Relaxed structures: P63/mmc MoS2(0001) on F-43m GaP(110)

10 cells of MoS2(0001) on 4 of GaP(110), with [1-100] along [001]; the film is strained by −1.2% and −3.2% in the plane and +1.7% along its normal. The learned potential PET-MAD placed the film on the substrate, for up to three pairs of terminations. DFT then relaxed up to 6 Å on each side of the interface, with the rest of the substrate held and the rest of the film rigid, and the same atoms of each slab alone.

The strained slab of P63/mmc MoS2(0001) alone (40 Mo and 80 S atoms), relaxed in r2SCAN+rVV10:
120
Lattice="0 5.4344 0 -15.3709 0 0 0 0 35.84" pbc="T T F"
S -13.466 2.596 6.997
S -10.392 2.595 6.997
S -7.317 2.595 6.997
S -4.243 2.596 6.997
S -1.169 2.595 6.997
S -15.003 5.313 6.997
S -11.929 5.313 6.997
S -8.855 5.313 6.997
S -5.78 5.313 6.997
S -2.707 5.313 6.997
Mo -15.004 1.683 8.572
Mo -11.93 1.683 8.572
Mo -8.856 1.683 8.572
Mo -5.782 1.683 8.572
Mo -2.707 1.683 8.572
Mo -13.467 4.4 8.572
Mo -10.393 4.401 8.572
Mo -7.319 4.4 8.572
Mo -4.244 4.4 8.572
Mo -1.17 4.4 8.572
S -13.466 2.597 10.148
S -10.392 2.597 10.148
S -7.318 2.597 10.148
S -4.244 2.597 10.148
S -1.17 2.597 10.148
S -15.003 5.314 10.148
S -11.929 5.314 10.148
S -8.855 5.314 10.148
S -5.781 5.314 10.148
S -2.707 5.314 10.148
S -15.008 1.679 13.193
S -11.934 1.679 13.193
S -8.86 1.679 13.193
S -5.786 1.679 13.193
S -2.712 1.679 13.193
S -13.471 4.396 13.193
S -10.397 4.396 13.193
S -7.323 4.396 13.193
S -4.249 4.396 13.193
S -1.175 4.396 13.193
Mo -13.471 2.589 14.769
Mo -10.397 2.589 14.769
Mo -7.323 2.589 14.769
Mo -4.249 2.589 14.769
Mo -1.175 2.589 14.769
Mo -15.008 5.306 14.769
Mo -11.934 5.306 14.769
Mo -8.86 5.306 14.769
Mo -5.786 5.306 14.769
Mo -2.712 5.306 14.769
S -15.008 1.679 16.345
S -11.934 1.679 16.345
S -8.86 1.679 16.345
S -5.786 1.679 16.345
S -2.712 1.679 16.345
S -13.471 4.396 16.345
S -10.397 4.396 16.345
S -7.323 4.396 16.345
S -4.249 4.396 16.345
S -1.174 4.396 16.345
S -13.465 2.582 19.497
S -10.39 2.582 19.497
S -7.316 2.582 19.497
S -4.242 2.582 19.497
S -1.168 2.582 19.497
S -15.002 5.3 19.497
S -11.928 5.3 19.497
S -8.853 5.3 19.497
S -5.779 5.3 19.497
S -2.705 5.3 19.497
Mo -15.002 1.671 21.073
Mo -11.928 1.671 21.073
Mo -8.854 1.671 21.073
Mo -5.779 1.671 21.073
Mo -2.705 1.671 21.073
Mo -13.465 4.389 21.073
Mo -10.391 4.389 21.073
Mo -7.316 4.389 21.073
Mo -4.242 4.389 21.073
Mo -1.168 4.389 21.073
S -13.465 2.583 22.648
S -10.39 2.583 22.648
S -7.316 2.583 22.648
S -4.242 2.583 22.648
S -1.168 2.583 22.648
S -15.002 5.3 22.648
S -11.928 5.3 22.648
S -8.853 5.3 22.648
S -5.779 5.3 22.648
S -2.705 5.3 22.648
S -15.012 1.67 25.692
S -11.938 1.67 25.692
S -8.863 1.67 25.692
S -5.789 1.67 25.692
S -2.715 1.67 25.692
S -13.475 4.387 25.692
S -10.4 4.387 25.692
S -7.326 4.387 25.692
S -4.252 4.387 25.692
S -1.178 4.387 25.692
Mo -13.475 2.58 27.267
Mo -10.401 2.58 27.267
Mo -7.326 2.58 27.267
Mo -4.252 2.58 27.267
Mo -1.178 2.58 27.267
Mo -15.012 5.298 27.267
Mo -11.938 5.298 27.267
Mo -8.864 5.298 27.267
Mo -5.789 5.298 27.267
Mo -2.715 5.298 27.267
S -15.011 1.671 28.843
S -11.936 1.671 28.843
S -8.862 1.671 28.843
S -5.788 1.671 28.843
S -2.714 1.671 28.843
S -13.473 4.388 28.843
S -10.399 4.388 28.843
S -7.325 4.388 28.843
S -4.251 4.388 28.843
S -1.177 4.388 28.843
